Relaxed structures: Fd-3m LiZn(110) on Ia-3 Y2O3(110)

6 cells of LiZn(110) on 2 of Y2O3(110), with [1-1-1] along [001]; the film is strained by +0.6% and +0.6% in the plane and −0.2% along its normal. The learned potential PET-MAD placed the film on the substrate, for up to three pairs of terminations. DFT then relaxed up to 6 Å on each side of the interface, with the rest of the substrate held and the rest of the film rigid, and the same atoms of each slab alone.

The interface (72 Li, 120 O, 80 Y and 72 Zn atoms), relaxed in r2SCAN+rVV10:
344
Lattice="6.1113 8.6428 0 -12.2227 8.6428 0 0 0 44.8" pbc="T T F"
O 0.858 4.26 7.247
O -2.197 12.902 7.247
O -8.394 10.981 7.31
O 0.773 10.981 7.31
Y -7.908 8.86 7.436
Y 1.259 8.86 7.436
O -2.515 5.924 7.465
O -6.718 6.985 7.508
O 2.449 6.985 7.508
O -5.571 14.566 7.465
Y 1.542 2.227 7.615
Y -4.557 6.529 7.642
Y 4.61 6.529 7.642
Y -1.514 10.87 7.615
O -0.659 1.963 7.817
Y -1.24 4.171 7.789
O -3.715 10.606 7.817
Y -4.295 12.814 7.789
O -9.955 8.663 7.854
O -0.788 8.663 7.854
Y -7.443 5.346 8.956
Y 1.724 5.346 8.956
O -5.128 5.229 9.233
O -3.915 7.834 9.191
O 5.252 7.834 9.191
O -8.183 13.872 9.233
Y -1.715 7.266 9.266
O -6.97 9.462 9.255
O 2.197 9.462 9.255
Y -7.813 11.641 9.346
Y 1.353 11.641 9.346
Y -4.771 15.909 9.266
O 2.087 3.109 9.533
O -2.564 3.384 9.488
O -0.466 5.402 9.489
O -0.969 11.751 9.533
O -5.62 12.027 9.488
O -3.521 14.044 9.489
Y -1.69 1.26 9.593
Y -4.746 9.903 9.593
O -9.899 8.544 10.903
O -0.732 8.544 10.903
O -7.11 6.441 10.977
O 2.057 6.441 10.977
Y -4.788 6.633 11.023
Y 4.379 6.633 11.023
O -0.462 2.312 11.169
Y -1.515 4.332 11.241
O -3.517 10.955 11.169
Y -4.57 12.975 11.241
O -2.58 6.342 11.304
Y -7.643 8.645 11.256
Y 1.524 8.645 11.256
O -5.636 14.985 11.304
Y -10.487 10.668 11.473
Y -1.32 10.668 11.473
O -8.169 10.855 11.473
O 0.998 10.855 11.473
O -5.371 8.72 11.565
O 3.796 8.72 11.565
O -2.583 3.242 12.942
Y -10.496 7.422 12.863
Y -1.329 7.422 12.863
O -5.638 11.884 12.942
O -0.473 5.26 13.023
O -5.117 5.587 12.95
O -3.529 13.903 13.023
O -8.173 14.229 12.95
Y -1.329 1.361 13.106
Y -7.441 5.683 13.106
Y 1.726 5.683 13.106
Y -4.385 10.004 13.106
O 2.061 3.468 13.188
O -0.994 12.111 13.188
Y -4.782 3.381 13.349
O -8.306 7.841 13.261
O 0.861 7.841 13.261
O -11.361 9.449 13.27
O -2.194 9.449 13.27
Y -7.838 12.024 13.349
Y -1.726 4.462 14.734
O -2.329 6.713 14.739
O -5.25 8.638 14.658
O 3.917 8.638 14.658
Y -4.782 13.105 14.734
O -5.385 15.356 14.739
O -8.44 10.482 14.896
O 0.727 10.482 14.896
Y 1.528 2.161 14.977
Y -4.583 6.482 14.977
Y 4.583 6.482 14.977
Y -1.528 10.803 14.977
O -0.727 2.482 15.058
O -3.782 11.125 15.058
O -6.838 6.251 15.215
O 2.329 6.251 15.215
Y -7.441 8.502 15.22
Y 1.726 8.502 15.22
O -3.917 4.326 15.296
O -6.973 12.969 15.296
Y -1.329 0.94 16.605
Y -4.385 9.583 16.605
O 2.194 3.515 16.684
O -0.862 5.123 16.693
O -0.862 12.158 16.684
O -3.917 13.766 16.693
Y -1.726 7.282 16.848
O -11.228 9.496 16.766
O -2.061 9.496 16.766
Y -7.838 11.603 16.848
Y 1.329 11.603 16.848
Y -4.782 15.924 16.848
O -8.694 7.704 16.931
O 0.473 7.704 16.931
O -4.05 7.377 17.004
O 5.117 7.377 17.004
O -6.584 9.722 17.012
O 2.583 9.722 17.012
Y -7.838 5.542 17.091
Y 1.329 5.542 17.091
O -3.782 4.231 18.4
O -6.838 12.874 18.4
O -0.994 2.119 18.482
Y 1.329 2.301 18.476
O -4.05 10.761 18.482
Y -1.726 10.944 18.476
O -6.584 6.624 18.638
O 2.583 6.624 18.638
Y -1.528 4.321 18.72
Y -7.639 8.643 18.72
Y 1.528 8.643 18.72
Y -4.583 12.964 18.72
O -8.694 10.661 18.801
O 0.473 10.661 18.801
O 0.727 4.412 19.039
Y -4.385 6.342 18.963
O -2.061 6.524 18.957
O -2.329 13.055 19.039
Y -7.441 14.984 18.963
O -5.117 15.167 18.957
Y -4.381 3.101 20.345
O -8.691 7.572 20.443
O 0.456 7.574 20.414
O -11.199 9.913 20.449
O -2.081 9.932 20.445
Y -7.447 11.739 20.363
O -6.593 9.577 20.522
O 2.595 9.582 20.516
Y -1.31 1.367 20.577
Y -7.443 5.686 20.59
Y 1.706 5.69 20.571
O 5.133 7.803 20.619
Y -4.399 10.004 20.59
O -2.178 3.525 20.737
O -5.264 5.107 20.747
O -4.061 7.78 20.666
O -8.348 13.758 20.693
Y -10.884 7.71 20.805
Y -1.755 7.729 20.8
O -5.264 12.179 20.783
O 0.897 4.318 22.181
Y 1.331 8.786 22.213
O 0.699 11.039 22.21
O -2.264 13.019 22.186
Y -7.816 8.773 22.259
O -8.394 11.011 22.28
O -2.278 6.177 22.351
Y 4.541 6.471 22.373
O -5.396 14.812 22.371
Y -4.587 6.412 22.53
O -6.825 6.793 22.533
O 2.3 6.801 22.515
Y -10.657 10.81 22.518
Y -1.56 10.855 22.486
O -0.684 1.93 22.682
Y -1.312 4.206 22.671
O -3.824 10.61 22.704
O -10.028 8.644 22.825
O -0.856 8.692 22.77
Y -4.441 12.806 22.814
O -3.804 7.884 23.934
Y 1.765 5.22 24.049
O -8.167 13.688 23.965
Y -7.489 5.306 24.074
O 5.17 7.8 24.065
O -2.636 3.342 24.169
Y -1.733 7.395 24.196
O -6.957 9.421 24.227
O 2.195 9.439 24.159
Y -4.868 15.96 24.214
O -5.206 5.149 24.309
Y 1.276 11.593 24.288
Y -4.815 9.699 24.449
Y 4.307 9.829 24.405
Y -7.84 11.57 24.416
O -1.033 11.801 24.42
O 2.122 3.063 24.511
O -3.583 14.168 24.494
O -0.52 5.531 24.587
O -5.532 11.885 24.721
Li -7.699 15.016 25.154
Li -1.907 4.386 25.477
Li 1.67 8.704 25.834
Li -4.516 13.175 25.79
Li -1.515 11.522 26.147
Li -5.062 5.567 26.159
Li 1.697 3.106 26.324
Zn -7.344 8.614 26.322
Li 0.008 6.08 26.474
Li -9.961 9.141 26.74
Zn -9.04 6.586 26.794
Li -5.695 11.226 26.78
Zn -0.781 8.997 26.945
Zn -0.234 1.141 27.148
Zn 2.595 5.806 27.064
Zn -3.199 9.801 27.097
Li 4.166 7.807 27.244
Zn -4.942 8.06 27.188
Zn -5.511 15.795 27.183
Li -2.504 7.087 27.299
Zn 3.415 10.439 27.317
Zn 0.87 11.045 27.3
Zn -7.088 13.686 27.306
Zn -0.714 3.598 27.506
Zn -8.137 10.639 27.878
Li -6.893 6.772 28.498
Zn -2.288 13.284 28.508
Li -3.401 3.585 28.928
Zn -5.911 4.2 28.941
Zn -10.553 10.686 28.927
Li -4.685 14.117 28.891
Li 0.815 4.898 29.038
Zn -4.329 6.235 28.983
Zn -0.318 7.605 29.004
Li -1.282 10.635 28.962
Zn -3.896 11.334 29.003
Li -8.949 12.832 29.019
Zn -1.722 5.474 29.066
Li -9.307 8.054 29.059
Li -5.891 9.433 29.052
Zn 2.256 7.067 29.204
Li 1.346 9.59 29.156
Zn -6.387 12.092 29.151
Zn -11.967 8.53 29.276
Li -2.931 8.508 29.275
Li -7.402 15.048 29.323
Zn 3.839 9.049 29.385
Li -0.834 2.45 29.532
Li -8.396 11.153 30.924
Zn 1.247 3.379 31.141
Li -6.378 5.642 31.093
Zn -4.881 7.802 31.072
Zn -0.81 9.151 31.14
Zn 0.676 11.312 31.086
Li -1.846 12.157 31.054
Zn -2.827 14.945 31.071
Zn -5.354 15.559 31.149
Zn -1.307 4.157 31.228
Li -3.894 4.831 31.188
Zn 2.76 5.512 31.194
Li 0.24 6.306 31.211
Li -2.338 6.946 31.197
Zn -7.411 8.369 31.151
Zn -3.318 9.959 31.217
Zn 3.211 10.686 31.198
Li -4.386 12.787 31.204
Zn -6.946 13.433 31.222
Li 1.753 8.461 31.344
Li -10.057 9.164 31.257
Li -5.836 10.624 31.31
Li -0.321 1.196 31.429
Li 4.308 7.671 31.398
Li -0.82 2.714 33.296
Li -3.341 3.362 33.295
Li 0.733 4.802 33.295
Zn -1.817 5.531 33.327
Zn -4.381 6.304 33.327
Li -6.931 7.035 33.296
Zn 2.257 6.971 33.327
Li -9.453 7.683 33.295
Zn -0.307 7.745 33.327
Li -2.857 8.476 33.296
Li -5.379 9.123 33.295
Zn 3.767 9.185 33.327
Zn -7.928 9.852 33.327
Li 1.217 9.916 33.296
Zn -10.493 10.626 33.327
Li -1.304 10.564 33.295
Zn -3.854 11.293 33.327
Zn -6.418 12.066 33.327
Zn 0.22 12.733 33.327
Li -8.969 12.797 33.296
Zn -2.344 13.507 33.327
Li -4.894 14.238 33.296
Li -7.416 14.885 33.295
Zn -5.891 17.054 33.327
Li -0.328 1.31 35.313
Li -3.84 4.761 35.313
Li -6.44 5.632 35.313
Li 0.235 6.201 35.313
Li -2.366 7.072 35.313
Li 4.309 7.642 35.313
Li 1.709 8.513 35.313
Li -9.951 9.082 35.313
Li -5.877 10.523 35.313
Li -8.477 11.393 35.313
Li -1.802 11.963 35.313
Li -4.403 12.834 35.313
Zn 1.213 3.432 35.489
Zn -1.306 4.077 35.492
Zn 2.768 5.517 35.492
Zn -4.899 7.753 35.489
Zn -7.418 8.398 35.492
Zn -0.824 9.194 35.489
Zn -3.343 9.838 35.492
Zn 3.25 10.634 35.489
Zn 0.731 11.279 35.492
Zn -6.936 13.515 35.489
Zn -2.862 14.956 35.489
Zn -5.38 15.6 35.492
Zn -5.944 4.232 37.378
Zn -1.87 5.672 37.378
Zn -4.332 6.157 37.378
Zn 2.204 7.113 37.378
Zn -0.258 7.598 37.378
Zn -12.056 8.553 37.378
Zn 3.817 9.038 37.378
Zn -7.981 9.993 37.378
Zn -10.443 10.479 37.378
Zn -3.907 11.434 37.378
Zn -6.369 11.919 37.378
Zn -2.295 13.36 37.378
Li -0.763 2.551 37.662
Li -3.398 3.517 37.658
Li 0.676 4.957 37.658
Li -6.875 6.872 37.662
Li -9.509 7.838 37.658
Li -2.801 8.312 37.662
Li -5.435 9.279 37.658
Li 1.274 9.753 37.662
Li -1.361 10.719 37.658
Li -8.912 12.634 37.662
Li -4.838 14.074 37.662
Li -7.472 15.04 37.658

The strained slab of Fd-3m LiZn(110) alone (72 Li and 72 Zn atoms), relaxed in r2SCAN+rVV10:
144
Lattice="6.1113 8.6428 0 -12.2227 8.6428 0 0 0 24" pbc="T T F"
Li -0.343 1.371 6.562
Li -3.82 4.712 6.561
Li -6.454 5.693 6.562
Li 0.254 6.152 6.561
Li -2.38 7.133 6.562
Li 4.328 7.593 6.561
Li 1.694 8.574 6.562
Li -9.932 9.033 6.561
Li -5.857 10.473 6.561
Li -8.491 11.454 6.562
Li -1.783 11.914 6.561
Li -4.417 12.895 6.562
Zn -2.882 2.075 6.885
Zn 1.192 3.516 6.885
Zn -1.281 4.007 6.887
Zn 2.793 5.448 6.887
Zn -8.993 6.397 6.885
Zn -4.919 7.837 6.885
Zn -7.393 8.329 6.887
Zn -0.845 9.277 6.885
Zn -3.318 9.769 6.887
Zn 0.756 11.21 6.887
Zn -6.956 13.599 6.885
Zn -5.355 15.531 6.887
Zn -5.92 4.187 8.752
Zn -1.846 5.628 8.752
Zn -4.356 6.216 8.751
Zn 2.228 7.068 8.752
Zn -0.282 7.656 8.751
Zn -12.032 8.509 8.752
Zn 3.792 9.097 8.751
Zn -7.957 9.949 8.752
Zn -10.468 10.537 8.751
Zn -3.883 11.39 8.752
Zn -6.393 11.978 8.751
Zn -2.319 13.418 8.751
Li -0.777 2.585 8.928
Li -3.388 3.496 8.926
Li 0.687 4.936 8.926
Li -6.889 6.906 8.928
Li -9.499 7.817 8.926
Li -2.815 8.347 8.928
Li -5.425 9.258 8.926
Li 1.26 9.787 8.928
Li -1.351 10.698 8.926
Li -8.926 12.668 8.928
Li -4.852 14.109 8.928
Li -7.462 15.02 8.926
Zn 1.237 3.382 10.899
Zn -1.327 4.14 10.899
Zn 2.747 5.58 10.899
Zn -4.874 7.704 10.899
Zn -7.438 8.461 10.899
Zn -0.8 9.144 10.899
Zn -3.364 9.902 10.899
Zn 3.274 10.585 10.899
Zn 0.71 11.342 10.899
Zn -6.911 13.466 10.899
Zn -2.837 14.906 10.899
Zn -5.401 15.664 10.899
Li -0.283 1.204 10.982
Li -3.881 4.878 10.98
Li -6.394 5.526 10.982
Li 0.193 6.318 10.98
Li -2.32 6.966 10.982
Li 4.268 7.759 10.98
Li 1.754 8.406 10.982
Li -9.992 9.199 10.98
Li -5.918 10.639 10.98
Li -8.431 11.287 10.982
Li -1.844 12.08 10.98
Li -4.357 12.728 10.982
Li -0.823 2.717 13.031
Li -3.344 3.365 13.03
Li 0.73 4.805 13.03
Li -6.934 7.038 13.031
Li -9.455 7.686 13.03
Li -2.86 8.479 13.031
Li -5.381 9.127 13.03
Li 1.215 9.919 13.031
Li -1.307 10.567 13.03
Li -8.971 12.8 13.031
Li -4.897 14.241 13.031
Li -7.418 14.889 13.03
Zn -1.819 5.534 13.062
Zn -4.384 6.308 13.061
Zn 2.255 6.974 13.062
Zn -0.31 7.748 13.061
Zn 3.765 9.188 13.061
Zn -7.931 9.855 13.062
Zn -10.495 10.629 13.061
Zn -3.857 11.296 13.062
Zn -6.421 12.069 13.061
Zn 0.218 12.736 13.062
Zn -2.347 13.51 13.061
Zn -5.894 17.058 13.062
Li -0.331 1.313 15.048
Li -3.842 4.764 15.048
Li -6.442 5.635 15.048
Li 0.232 6.205 15.048
Li -2.368 7.075 15.048
Li 4.306 7.645 15.048
Li 1.706 8.516 15.048
Li -9.953 9.086 15.048
Li -5.879 10.526 15.048
Li -8.479 11.397 15.048
Li -1.805 11.967 15.048
Li -4.405 12.837 15.048
Zn 1.21 3.435 15.223
Zn -1.309 4.08 15.227
Zn 2.766 5.52 15.227
Zn -4.901 7.756 15.223
Zn -7.42 8.401 15.227
Zn -0.827 9.197 15.223
Zn -3.346 9.842 15.227
Zn 3.247 10.637 15.223
Zn 0.728 11.282 15.227
Zn -6.938 13.518 15.223
Zn -2.864 14.959 15.223
Zn -5.383 15.604 15.227
Zn -5.947 4.235 17.113
Zn -1.873 5.675 17.113
Zn -4.334 6.161 17.112
Zn 2.202 7.116 17.113
Zn -0.26 7.601 17.112
Zn -12.058 8.556 17.113
Zn 3.814 9.042 17.112
Zn -7.984 9.997 17.113
Zn -10.446 10.482 17.112
Zn -3.91 11.437 17.113
Zn -6.371 11.922 17.112
Zn -2.297 13.363 17.112
Li -0.766 2.554 17.397
Li -3.4 3.52 17.393
Li 0.674 4.96 17.393
Li -6.877 6.875 17.397
Li -9.511 7.841 17.393
Li -2.803 8.316 17.397
Li -5.437 9.282 17.393
Li 1.271 9.756 17.397
Li -1.363 10.722 17.393
Li -8.914 12.637 17.397
Li -4.84 14.078 17.397
Li -7.474 15.044 17.393

The interface (72 Li, 120 O, 80 Y and 72 Zn atoms), relaxed in r2SCAN+rVV10:
344
Lattice="6.1113 8.6428 0 -12.2227 8.6428 0 0 0 44.8" pbc="T T F"
O -5.24 5.138 7.238
Y 1.737 5.123 7.198
O -3.744 8.007 7.164
O 5.423 8.007 7.164
O -7.068 9.467 7.151
O 2.099 9.467 7.151
O -8.296 13.781 7.238
Y -1.319 13.765 7.198
O -0.431 5.522 7.36
Y -1.753 7.263 7.412
Y -7.842 11.571 7.399
Y 1.325 11.571 7.399
O -3.487 14.165 7.36
Y -4.809 15.906 7.412
O 2.05 3.072 7.484
O -2.675 3.271 7.546
O -1.006 11.714 7.484
O -5.731 11.913 7.546
Y -4.915 9.826 7.572
Y 4.252 9.826 7.572
Y -4.772 6.605 8.776
Y 4.395 6.605 8.776
O -9.924 8.548 8.776
O -0.757 8.548 8.776
O -7.128 6.404 8.907
O 2.039 6.404 8.907
Y -1.496 4.283 9.027
Y -4.552 12.926 9.027
O -0.489 2.272 9.061
Y -7.665 8.625 9.094
Y 1.502 8.625 9.094
O -3.545 10.914 9.061
O -2.563 6.33 9.182
O -5.618 14.972 9.182
O -5.429 8.737 9.43
O 3.738 8.737 9.43
Y -10.536 10.656 9.379
Y -1.369 10.656 9.379
O -8.204 10.816 9.422
O 0.963 10.816 9.422
O -2.573 3.25 10.84
O -5.1 5.609 10.82
Y -1.328 7.403 10.793
O -5.628 11.893 10.84
O -8.156 14.252 10.82
Y -4.384 16.046 10.793
O -0.473 5.261 10.924
O -3.529 13.904 10.924
Y -1.347 1.367 11.004
Y -7.439 5.679 11.023
Y 1.728 5.679 11.023
Y -4.403 10.01 11.004
O 2.052 3.471 11.09
O -1.004 12.114 11.09
Y -4.769 3.394 11.244
O -8.332 7.836 11.165
O 0.835 7.836 11.165
O -11.372 9.431 11.179
O -2.205 9.431 11.179
Y -7.825 12.037 11.244
Y -1.726 4.462 12.629
O -2.329 6.713 12.635
O -5.25 8.638 12.553
O 3.917 8.638 12.553
Y -4.782 13.105 12.629
O -5.385 15.356 12.635
O -8.44 10.482 12.791
O 0.727 10.482 12.791
Y 1.528 2.161 12.873
Y -4.583 6.482 12.873
Y 4.583 6.482 12.873
Y -1.528 10.803 12.873
O -0.727 2.482 12.954
O -3.782 11.125 12.954
O -6.838 6.251 13.11
O 2.329 6.251 13.11
Y -7.441 8.502 13.116
Y 1.726 8.502 13.116
O -3.917 4.326 13.192
O -6.973 12.969 13.192
Y -1.329 0.94 14.5
Y -4.385 9.583 14.5
O 2.194 3.515 14.58
O -0.862 5.123 14.588
O -0.862 12.158 14.58
O -3.917 13.766 14.588
Y -1.726 7.282 14.744
O -11.228 9.496 14.661
O -2.061 9.496 14.661
Y -7.838 11.603 14.744
Y 1.329 11.603 14.744
Y -4.782 15.924 14.744
O -8.694 7.704 14.826
O 0.473 7.704 14.826
O -4.05 7.377 14.899
O 5.117 7.377 14.899
O -6.584 9.722 14.908
O 2.583 9.722 14.908
Y -7.838 5.542 14.987
Y 1.329 5.542 14.987
O -3.782 4.231 16.296
O -6.838 12.874 16.296
O -0.994 2.119 16.377
Y 1.329 2.301 16.372
O -4.05 10.761 16.377
Y -1.726 10.944 16.372
O -6.584 6.624 16.534
O 2.583 6.624 16.534
Y -1.528 4.321 16.615
Y -7.639 8.643 16.615
Y 1.528 8.643 16.615
Y -4.583 12.964 16.615
O -8.694 10.661 16.696
O 0.473 10.661 16.696
O 0.727 4.412 16.934
Y -4.385 6.342 16.858
O -2.061 6.524 16.853
O -2.329 13.055 16.934
Y -7.441 14.984 16.858
O -5.117 15.167 16.853
Y -4.385 3.101 18.243
Y -7.441 11.743 18.243
O -8.694 7.563 18.322
O 0.473 7.563 18.322
O -11.228 9.908 18.331
O -2.061 9.908 18.331
O -6.584 9.582 18.404
O 2.583 9.582 18.404
Y -1.329 1.361 18.486
Y -7.441 5.683 18.486
Y 1.726 5.683 18.486
Y -4.385 10.004 18.486
O -2.194 3.52 18.642
O -5.25 5.128 18.65
O -4.05 7.79 18.569
O 5.117 7.79 18.569
O -5.25 12.163 18.642
O -8.306 13.77 18.65
Y -10.893 7.703 18.729
Y -1.726 7.703 18.729
O 0.873 4.323 20.037
O -2.212 12.957 20.034
Y -7.825 8.79 20.143
Y 1.315 8.793 20.105
O -8.416 11.043 20.149
O 0.717 11.049 20.119
O -2.328 6.161 20.268
Y -10.678 10.808 20.348
O -5.373 14.789 20.272
Y -7.633 15.111 20.348
Y -4.594 6.476 20.354
O -6.833 6.812 20.413
O 2.337 6.817 20.436
Y -1.529 10.81 20.361
O -0.716 1.942 20.567
Y -1.311 4.184 20.573
O -3.801 10.552 20.615
Y -4.382 12.799 20.597
O -10.018 8.647 20.679
O -0.869 8.653 20.656
Y -7.415 5.298 22.004
Y 1.758 5.282 22.006
O -5.12 5.173 22.125
O -3.965 7.819 22.089
O 5.261 7.832 22.056
O 2.142 9.474 22.059
O -8.169 13.831 22.142
Y -1.756 7.283 22.205
O -6.982 9.464 22.162
Y -4.767 15.893 22.232
O -2.561 3.404 22.309
Y -7.845 11.621 22.297
Y 1.323 11.629 22.26
O 2.04 3.051 22.385
O -0.452 5.397 22.387
Y 4.361 9.871 22.429
O -0.988 11.698 22.396
O -5.614 12.012 22.377
O -3.519 14.002 22.402
Y -4.769 9.836 22.532
O -7.052 6.642 23.652
O -0.8 8.607 23.747
O 2.117 6.505 23.828
Y 4.403 6.722 23.812
O -9.967 8.533 23.812
Y -4.806 6.619 23.86
O -0.519 2.275 23.973
Y -1.479 4.352 23.996
O -2.609 6.215 23.999
O -3.474 10.921 23.975
Y -4.514 12.959 24.023
Y 1.531 8.681 24.055
O -5.688 14.816 24.059
Y -7.621 8.649 24.154
Y -10.552 10.57 24.248
O 3.713 8.752 24.257
Y -1.275 10.657 24.291
O -8.305 10.869 24.341
O 0.962 10.858 24.345
O -5.307 8.693 24.619
Li -1.525 7.392 25.011
Li -4.805 16.068 25.173
Li -1.385 1.151 25.295
Li -4.223 10.081 25.443
Li 1.675 5.917 25.47
Li 1.232 11.503 26.125
Zn -8.262 10.973 26.397
Li -4.942 8.032 26.585
Zn -3.456 5.328 26.809
Li -8.638 6.314 26.846
Zn -6.048 5.505 26.941
Zn -1.845 12.377 26.94
Zn -0.341 5.79 27.028
Zn 0.363 8.287 27.003
Li -7.145 13.535 26.983
Zn 5.346 7.714 27.099
Zn -9.875 9.035 27.136
Zn -4.295 12.887 27.103
Li -1.6 3.502 27.18
Li 1.539 3.688 27.194
Zn 0.143 1.431 27.286
Zn -5.9 10.991 27.297
Zn -2.217 7.498 27.407
Li -7.351 8.651 27.433
Zn -1.327 10.026 27.806
Zn -4.924 15.092 28.16
Li 2.315 6.945 28.389
Li 3.8 9.437 28.642
Zn 1.126 9.928 28.936
Zn -3.593 3.469 28.975
Li -4.389 6.394 29.027
Li -7.79 10.498 29.028
Li -3.543 11.159 28.973
Li -0.208 12.449 29.045
Zn -6.889 6.9 29.123
Zn -5.417 9.211 29.129
Li -1.893 5.472 29.2
Zn -8.853 13.012 29.2
Li -2.748 13.759 29.215
Zn -7.381 15.102 29.214
Zn -0.627 2.787 29.328
Zn 0.715 4.986 29.251
Li -0.341 7.65 29.32
Zn -9.267 7.926 29.271
Li -10.322 10.748 29.276
Li -5.906 12.769 29.276
Zn -2.944 8.615 29.401
Li -11.881 8.654 29.38
Li -2.776 2.03 31.126
Zn 1.728 8.496 31.064
Li -0.872 9.417 31.13
Zn -3.829 4.974 31.209
Zn -6.353 5.575 31.213
Li 2.74 5.889 31.167
Zn 4.357 7.989 31.17
Li -7.374 8.632 31.153
Zn -5.889 10.809 31.177
Li -5.275 15.589 31.164
Li 1.321 3.576 31.336
Zn -2.281 7.08 31.295
Li -4.865 7.785 31.304
Zn -9.954 9.259 31.338
Zn -8.442 11.419 31.283
Li 0.834 11.436 31.304
Zn -1.831 12.196 31.292
Zn -4.29 12.834 31.345
Zn -0.204 1.415 31.38
Li -1.293 4.233 31.372
Li -8.809 6.435 31.405
Zn 0.202 6.369 31.355
Li -3.451 10.035 31.431
Li -7.036 13.575 31.399
Zn -0.755 2.778 33.422
Zn -3.319 3.552 33.421
Li -5.869 4.282 33.391
Zn 0.755 4.992 33.421
Li -1.795 5.723 33.391
Li -4.316 6.371 33.39
Zn -6.866 7.099 33.422
Li 2.279 7.163 33.391
Li -0.242 7.811 33.39
Zn -9.43 7.873 33.421
Zn -2.792 8.54 33.422
Li -11.98 8.604 33.391
Zn -5.356 9.313 33.421
Li 3.832 9.252 33.39
Li -7.906 10.044 33.391
Zn 1.282 9.98 33.422
Li -10.428 10.692 33.39
Zn -1.282 10.754 33.421
Li -3.832 11.485 33.391
Li -6.353 12.133 33.39
Zn -8.903 12.861 33.422
Li -2.279 13.573 33.39
Zn -4.829 14.302 33.422
Zn -7.393 15.075 33.421
Li -2.777 2.008 35.408
Li 1.297 3.449 35.408
Li -1.303 4.319 35.408
Li 2.771 5.76 35.408
Li -8.889 6.33 35.408
Li -4.814 7.77 35.408
Li -7.415 8.641 35.408
Li -0.74 9.211 35.408
Li -3.34 10.081 35.408
Li 0.734 11.522 35.408
Li -6.852 13.532 35.408
Li -5.377 15.843 35.408
Zn -0.244 1.324 35.586
Zn -3.836 5 35.583
Zn -6.355 5.645 35.586
Zn 0.238 6.441 35.583
Zn -2.281 7.086 35.586
Zn 4.312 7.881 35.583
Zn 1.793 8.526 35.586
Zn -9.948 9.322 35.583
Zn -5.874 10.762 35.583
Zn -8.392 11.407 35.586
Zn -1.799 12.203 35.583
Zn -4.318 12.848 35.586
Zn -0.808 2.919 37.473
Zn -3.269 3.405 37.472
Zn 0.805 4.845 37.472
Zn -6.919 7.241 37.473
Zn -9.381 7.726 37.472
Zn -2.845 8.681 37.473
Zn -5.307 9.167 37.472
Zn 1.229 10.122 37.473
Zn -1.232 10.607 37.472
Zn -8.956 13.002 37.473
Zn -4.882 14.443 37.473
Zn -7.344 14.928 37.472
Li -5.813 4.119 37.757
Li -1.738 5.56 37.757
Li -4.372 6.526 37.753
Li 2.336 7 37.757
Li -0.298 7.966 37.753
Li -11.924 8.441 37.757
Li 3.776 9.407 37.753
Li -7.85 9.881 37.757
Li -10.484 10.847 37.753
Li -3.775 11.322 37.757
Li -6.41 12.288 37.753
Li -2.335 13.728 37.753
